Relaxed structures from a DFT study of an ordered monolayer of the aminosilane C16H37NSi (O-H* + R-SiMe2(NMe2) → O-SiMe2R* + HNMe2, R = dodecyl) on β-Si3N4(0001) with 6.0 OH and 6.0 NH per nm²; 2 molecules per nm², 1 per cell

They can include metastable forms, forms that only their symmetry keeps from distorting, and reference structures, such as a clean host or a free molecule. Many lattices were held, and may come from another functional. Learned potentials proposed many of the starting structures, and made any amorphous part.

A free molecule (16 C, 37 H, 1 N and 1 Si atoms), relaxed in rev-vdW-DF2:
55
pbc="F F F"
C -1.836 -1.233 -5.636
N -1.14 0.006 -5.942
C -1.838 0.781 -6.954
Si 0.591 0.117 -5.752
C 1.526 -0.834 -7.086
C 1.082 1.93 -5.841
C 1.054 -0.596 -4.07
C 0.368 0.069 -2.869
C 0.765 -0.542 -1.524
C 0.118 0.146 -0.322
C 0.527 -0.466 1.018
C -0.095 0.231 2.228
C 0.329 -0.381 3.562
C -0.284 0.312 4.779
C 0.145 -0.308 6.109
C -0.466 0.379 7.33
C -0.035 -0.244 8.657
C -0.651 0.45 9.871
H -1.929 -1.901 -6.52
H -2.861 -1.024 -5.275
H -1.313 -1.792 -4.845
H -1.943 0.231 -7.915
H -2.858 1.038 -6.611
H -1.31 1.723 -7.16
H 1.29 -0.451 -8.092
H 1.268 -1.906 -7.07
H 2.617 -0.755 -6.948
H 0.992 2.34 -6.859
H 0.469 2.549 -5.167
H 2.136 2.045 -5.538
H 0.858 -1.685 -4.061
H 2.153 -0.503 -3.969
H 0.608 1.149 -2.858
H -0.73 0.01 -2.988
H 1.866 -0.502 -1.419
H 0.499 -1.616 -1.52
H -0.983 0.105 -0.425
H 0.385 1.22 -0.33
H 1.629 -0.437 1.108
H 0.248 -1.536 1.03
H 0.181 1.303 2.213
H -1.198 0.198 2.143
H 1.433 -0.35 3.643
H 0.054 -1.452 3.576
H -0.006 1.383 4.768
H -1.387 0.282 4.7
H 1.248 -0.278 6.187
H -0.132 -1.379 6.117
H -0.191 1.451 7.323
H -1.569 0.347 7.254
H 1.068 -0.212 8.731
H -0.31 -1.314 8.662
H -1.752 0.402 9.838
H -0.325 -0.014 10.814
H -0.367 1.513 9.905

A free molecule (16 C, 37 H, 1 N and 1 Si atoms), relaxed in rev-vdW-DF2:
55
pbc="F F F"
C 1.33 1.205 -7.419
N 0.601 0.002 -7.054
C 1.327 -1.204 -7.419
Si -0.468 0.005 -5.673
C -1.543 -1.537 -5.751
C -1.549 1.541 -5.762
C 0.491 0.013 -4.041
C -0.361 0.016 -2.763
C 0.467 0.018 -1.475
C -0.377 0.019 -0.201
C 0.457 0.016 1.081
C -0.383 0.013 2.357
C 0.453 0.006 3.636
C -0.384 -0.001 4.915
C 0.455 -0.011 6.192
C -0.379 -0.02 7.473
C 0.462 -0.028 8.749
C -0.383 -0.037 10.022
H 1.527 1.22 -8.508
H 0.747 2.104 -7.174
H 2.315 1.284 -6.908
H 1.517 -1.224 -8.508
H 2.315 -1.281 -6.913
H 0.746 -2.102 -7.166
H -0.975 -2.459 -5.549
H -2.019 -1.639 -6.738
H -2.344 -1.477 -4.997
H -0.985 2.467 -5.569
H -2.348 1.484 -5.005
H -2.028 1.633 -6.749
H 1.16 0.895 -4.039
H 1.163 -0.868 -4.033
H -1.028 -0.867 -2.756
H -1.028 0.898 -2.76
H 1.132 0.902 -1.477
H 1.133 -0.865 -1.474
H -1.041 0.904 -0.201
H -1.044 -0.863 -0.203
H 1.123 -0.869 1.08
H 1.125 0.899 1.084
H -1.047 0.899 2.36
H -1.051 -0.869 2.353
H 1.12 0.889 3.641
H 1.119 -0.878 3.632
H -1.052 -0.884 4.91
H -1.049 0.884 4.921
H 1.121 -0.895 6.184
H 1.122 0.872 6.197
H -1.046 -0.903 7.469
H -1.045 0.864 7.482
H 1.127 0.854 8.751
H 1.126 -0.911 8.739
H -1.034 -0.925 10.06
H 0.244 -0.042 10.927
H -1.034 0.852 10.071

A free molecule (16 C, 37 H, 1 N and 1 Si atoms), relaxed in rev-vdW-DF2:
55
pbc="F F F"
C 1.991 0.202 -7.004
N 0.625 -0.294 -6.953
C 0.066 -0.463 -8.285
Si -0.412 0.089 -5.601
C -0.996 1.885 -5.626
C -1.918 -1.033 -5.673
C 0.552 -0.218 -4.006
C -0.273 -0.017 -2.725
C 0.528 -0.243 -1.441
C -0.289 -0.017 -0.169
C 0.509 -0.234 1.117
C -0.304 0.015 2.388
C 0.494 -0.199 3.674
C -0.317 0.054 4.945
C 0.484 -0.16 6.229
C -0.325 0.09 7.502
C 0.477 -0.123 8.786
C -0.342 0.129 10.051
H 2.412 0.299 -5.994
H 2.635 -0.498 -7.569
H 2.068 1.193 -7.505
H 0.675 -1.176 -8.872
H -0.956 -0.862 -8.234
H 0.036 0.489 -8.86
H -0.145 2.583 -5.559
H -1.539 2.112 -6.558
H -1.675 2.106 -4.787
H -1.624 -2.094 -5.708
H -2.557 -0.827 -6.546
H -2.542 -0.883 -4.777
H 0.956 -1.248 -4.035
H 1.431 0.452 -3.972
H -1.143 -0.7 -2.726
H -0.691 1.007 -2.706
H 1.406 0.43 -1.439
H 0.933 -1.273 -1.442
H -0.694 1.013 -0.176
H -1.167 -0.69 -0.172
H 1.393 0.432 1.114
H 0.905 -1.267 1.132
H -1.189 -0.65 2.391
H -0.7 1.048 2.371
H 1.379 0.464 3.668
H 0.887 -1.233 3.691
H -1.202 -0.609 4.951
H -0.71 1.088 4.927
H 0.879 -1.193 6.245
H 1.369 0.504 6.223
H -1.209 -0.575 7.511
H -0.721 1.123 7.487
H 0.873 -1.155 8.799
H 1.36 0.542 8.777
H -1.213 -0.544 10.098
H -0.721 1.163 10.078
H 0.255 -0.033 10.962

A free molecule (16 C, 37 H, 1 N and 1 Si atoms), relaxed in rev-vdW-DF2:
55
pbc="F F F"
C -1.667 1.633 -5.947
N -1.271 0.236 -5.98
C -2.357 -0.65 -5.603
Si 0.417 -0.186 -5.846
C 0.586 -2.05 -6.017
C 1.373 0.665 -7.224
C 1.141 0.373 -4.189
C 0.393 -0.17 -2.963
C 0.946 0.335 -1.629
C 0.198 -0.207 -0.411
C 0.744 0.312 0.919
C -0.002 -0.227 2.139
C 0.543 0.299 3.467
C -0.203 -0.237 4.689
C 0.345 0.289 6.016
C -0.402 -0.242 7.239
C 0.149 0.282 8.566
C -0.605 -0.258 9.78
H -1.985 1.96 -4.932
H -2.518 1.816 -6.631
H -0.839 2.283 -6.266
H -2.738 -0.443 -4.578
H -2.038 -1.701 -5.638
H -3.212 -0.535 -6.296
H 0.134 -2.601 -5.178
H 0.128 -2.412 -6.951
H 1.655 -2.316 -6.044
H 1.005 0.348 -8.212
H 1.295 1.762 -7.172
H 2.444 0.413 -7.162
H 1.131 1.481 -4.163
H 2.209 0.086 -4.138
H 0.421 -1.276 -2.966
H -0.678 0.104 -3.032
H 0.91 1.441 -1.619
H 2.017 0.064 -1.555
H -0.873 0.056 -0.494
H 0.242 -1.313 -0.418
H 0.701 1.418 0.924
H 1.816 0.049 1.002
H 0.043 -1.333 2.137
H -1.074 0.035 2.056
H 0.498 1.404 3.468
H 1.615 0.037 3.551
H -0.159 -1.343 4.689
H -1.274 0.026 4.607
H 1.417 0.023 6.099
H 0.304 1.395 6.015
H -1.473 0.025 7.158
H -0.363 -1.347 7.24
H 0.107 1.387 8.564
H 1.219 0.016 8.644
H -1.671 0.02 9.74
H -0.551 -1.358 9.821
H -0.192 0.133 10.722

A slab (14 C, 42 H, 20 N, 3 O and 16 Si atoms), relaxed in rev-vdW-DF2 with the first 20 atoms held:
95
Lattice="6.5791 3.7984 0 -6.5791 3.7984 0 0 0 48" pbc="T T F"
H 1.971 1.461 1
H 4.328 4.775 1
H 0.28 5.159 1
H -0.657 2.727 1.36
H -3.89 3.005 1.359
H -2.033 5.664 1.36
Si 1.52 2.207 2.197
N -0.203 2.392 2.197
N -4.406 2.779 2.197
N 2.193 3.798 2.197
Si 3.908 4.011 2.197
Si 1.152 5.177 2.197
N -1.97 6.225 2.197
N 1.97 1.372 3.649
Si -1.152 2.42 3.649
Si -3.908 3.586 3.649
N -2.193 3.798 3.649
N 4.406 4.818 3.649
N 0.203 5.205 3.649
Si -1.52 5.389 3.649
Si 1.512 2.205 5.109
N -0.219 2.392 5.109
N -4.391 2.788 5.106
N 2.191 3.801 5.139
Si 3.915 4.004 5.12
Si 1.153 5.19 5.113
N -1.964 6.208 5.115
N 1.971 1.381 6.562
Si -1.149 2.4 6.587
Si -3.909 3.595 6.574
N 4.412 4.791 6.594
N 0.221 5.239 6.578
Si -1.505 5.387 6.59
N -2.189 3.793 6.681
Si 1.547 2.21 8.04
N -0.135 2.414 7.959
N -4.386 2.725 7.997
N -2.007 6.226 8.034
Si 3.917 4.027 8.081
Si 1.143 5.145 8.059
N 2.207 3.794 8.209
H -3.585 2.628 8.634
H -2.532 5.59 8.655
H -0.589 2.758 8.807
H -4.699 4.169 9.189
H -0.617 5.788 9.19
O 2.068 1.333 9.343
O 4.414 4.892 9.372
O 0.157 5.194 9.377
H -0.725 3.443 10.881
Si -2.165 1.384 11.028
H 0.267 1.982 11.12
H -3.705 3.346 11.056
H 1.935 5.617 11.063
C -3.733 2.312 11.439
C -0.684 2.466 11.393
H 2.714 2.523 11.416
H -1.373 6.675 11.574
C 4.505 3.598 12.04
C 3.158 2.92 12.347
H -3.82 2.381 12.535
H -0.652 2.675 12.477
H 2.439 3.67 12.73
H -5.04 4.488 12.725
H 4.989 3.89 12.995
H -2.57 4.84 13.011
C -3.302 5.589 13.373
H 0.721 6.227 13.64
C -4.63 4.89 13.669
H 1.209 1.833 14.027
H 3.702 2.196 14.313
H -3.585 3.173 14.474
H -0.18 4.021 14.472
C -4.507 3.75 14.685
C 0.878 6.593 14.674
H -0.044 7.145 14.936
H -1.145 1.804 15.314
H 1.996 4.878 15.365
C -0.105 4.388 15.515
C 1.044 5.393 15.605
H -4.363 4.165 15.703
H -1.063 4.902 15.723
H 4.389 3.417 16.168
H 1.012 2.693 16.269
C -1.092 2.185 16.355
H -2.057 2.695 16.538
C 0.047 3.199 16.464
H 1.146 5.745 16.651
H 0.008 0.492 17.127
C 4.475 3.8 17.199
C -0.954 1.003 17.316
H 0.104 3.571 17.506
H 3.511 4.27 17.455
H 4.617 2.935 17.866
H -0.898 1.385 18.352

A slab (14 C, 42 H, 20 N, 3 O and 16 Si atoms), relaxed in rev-vdW-DF2 with the first 20 atoms held:
95
Lattice="6.5791 3.7984 0 -6.5791 3.7984 0 0 0 48" pbc="T T F"
H 1.971 1.461 1
H 4.328 4.775 1
H 0.28 5.159 1
H -0.657 2.727 1.36
H -3.89 3.005 1.359
H -2.033 5.664 1.36
Si 1.52 2.207 2.197
N -0.203 2.392 2.197
N -4.406 2.779 2.197
N 2.193 3.798 2.197
Si 3.908 4.011 2.197
Si 1.152 5.177 2.197
N -1.97 6.225 2.197
N 1.97 1.372 3.649
Si -1.152 2.42 3.649
Si -3.908 3.586 3.649
N -2.193 3.798 3.649
N 4.406 4.818 3.649
N 0.203 5.205 3.649
Si -1.52 5.389 3.649
Si 1.512 2.206 5.117
N -0.22 2.394 5.116
N -4.398 2.792 5.11
N 2.195 3.801 5.135
Si 3.917 4.004 5.113
Si 1.152 5.186 5.109
N -1.972 6.206 5.107
N 1.953 1.383 6.587
Si -1.158 2.405 6.593
Si -3.925 3.592 6.589
N 4.425 4.787 6.578
N 0.206 5.201 6.56
Si -1.516 5.386 6.577
N -2.198 3.794 6.688
N -0.177 2.406 8.038
N -4.44 2.722 7.966
Si 1.133 5.155 8.038
N -2.025 6.235 8.005
Si 1.54 2.196 8.07
Si 3.879 4.036 8.057
N 2.178 3.796 8.188
H -2.533 5.596 8.634
H -0.46 3.182 8.658
H -3.907 2.939 8.81
H -1.293 1.455 9.205
H -0.644 5.745 9.18
O 0.108 5.114 9.338
O 2.116 1.365 9.359
O 4.387 4.872 9.38
Si 1.975 1.214 11.032
H -3.482 2.768 10.997
H 1.319 6.403 10.978
H -0.532 1.228 11.218
H 0.131 2.893 11.224
H 3.628 3.071 11.341
C -4.424 3.19 11.391
H -1.437 4.858 11.386
C 0.3 1.858 11.57
C 3.338 2.172 11.919
C -2 5.141 12.296
H -4.409 3.038 12.481
H 0.255 1.876 12.673
H 0.743 4.817 12.689
H 2.876 2.563 12.848
H -2.311 4.187 12.762
H -0.738 6.823 12.829
C -1.056 5.856 13.265
C 0.181 5.029 13.618
H 2.933 5.111 13.631
H -0.131 4.044 14.015
H -1.613 6.11 14.189
H 1.188 6.794 14.367
H -1.304 1.62 14.472
C 1.111 5.718 14.621
C 2.518 5.117 14.657
H 2.464 4.055 14.962
H 1.095 1.914 15.294
H -3.108 3.147 15.3
C -1.666 1.552 15.517
C -3.101 2.074 15.576
H 0.661 5.688 15.633
H 4.928 4.274 15.772
H 3.51 2.109 16.116
H -0.733 3.382 16.205
C 0.74 1.799 16.339
C -0.702 2.3 16.439
H 0.765 0.712 16.547
H -3.471 2.027 16.62
H 1.676 3.602 17.078
C 3.145 2.008 17.153
C 1.709 2.516 17.28
H -3.366 4.739 17.42
H -1.05 2.205 17.485
H 3.836 2.564 17.805
H 1.361 2.39 18.322

A slab (14 C, 42 H, 20 N, 3 O and 16 Si atoms), relaxed in rev-vdW-DF2 with the first 20 atoms held:
95
Lattice="6.5791 3.7984 0 -6.5791 3.7984 0 0 0 48" pbc="T T F"
H 1.971 1.461 1
H 4.328 4.775 1
H 0.28 5.159 1
H -0.657 2.727 1.36
H -3.89 3.005 1.359
H -2.033 5.664 1.36
Si 1.52 2.207 2.197
N -0.203 2.392 2.197
N -4.406 2.779 2.197
N 2.193 3.798 2.197
Si 3.908 4.011 2.197
Si 1.152 5.177 2.197
N -1.97 6.225 2.197
N 1.97 1.372 3.649
Si -1.152 2.42 3.649
Si -3.908 3.586 3.649
N -2.193 3.798 3.649
N 4.406 4.818 3.649
N 0.203 5.205 3.649
Si -1.52 5.389 3.649
Si 1.512 2.205 5.109
N -0.218 2.394 5.109
N -4.393 2.788 5.107
N 2.191 3.801 5.138
Si 3.914 4.004 5.117
Si 1.152 5.189 5.114
N -1.963 6.208 5.115
N 1.972 1.381 6.564
Si -1.149 2.403 6.587
Si -3.912 3.594 6.577
N 4.411 4.795 6.586
N 0.219 5.235 6.58
Si -1.506 5.387 6.591
N -2.192 3.794 6.684
Si 1.546 2.209 8.042
N -0.135 2.413 7.959
N -4.395 2.726 8.001
N -2.002 6.232 8.033
Si 3.917 4.032 8.069
Si 1.139 5.139 8.062
N 2.21 3.793 8.206
H -3.592 2.626 8.636
H -2.527 5.597 8.654
H -0.599 2.727 8.813
H -4.699 4.174 9.199
H -0.613 5.758 9.228
O 4.412 4.926 9.347
O 2.063 1.339 9.351
O 0.161 5.16 9.389
H 3.483 2.713 10.915
H -3.569 3.332 11.039
Si 4.304 5.009 11.026
H 1.897 5.724 11.079
H -0.579 3.037 11.243
H 0.202 1.436 11.309
C -3.717 2.316 11.443
C -0.69 2.004 11.62
C 4.03 3.274 11.7
H -1.58 6.55 11.826
H -4.241 5.139 12.32
H -3.789 2.421 12.536
H -0.695 2.057 12.723
H 2.28 3.788 12.897
C 3.195 3.172 12.994
C 2.779 1.725 13.257
H -5.65 3.604 13.341
H -2.897 4.907 13.437
H 3.755 3.583 13.857
H 0.904 2.172 14.247
H -0.521 5.576 14.17
C 1.766 1.491 14.381
C -5.29 3.835 14.362
H -4.415 3.176 14.526
H -1.813 3.549 14.998
H 5.875 4.066 15.178
C -0.172 5.76 15.206
H 0.747 5.151 15.324
C 0.194 7.241 15.35
H 2.204 1.742 15.367
H 3.428 5.346 15.761
C -1.511 3.762 16.044
H -2.168 5.83 16.046
H -0.57 3.2 16.206
C -1.23 5.259 16.19
H -6.058 3.65 16.388
C -2.864 1.738 16.814
H -3.524 3.799 16.842
H -1.93 1.172 16.98
C -2.586 3.232 16.994
H -0.9 5.469 17.226
H 2.428 3.934 17.566
H 1.677 5.547 17.599
C 2.625 5.004 17.744
H -2.278 3.423 18.04
H 2.915 5.12 18.801
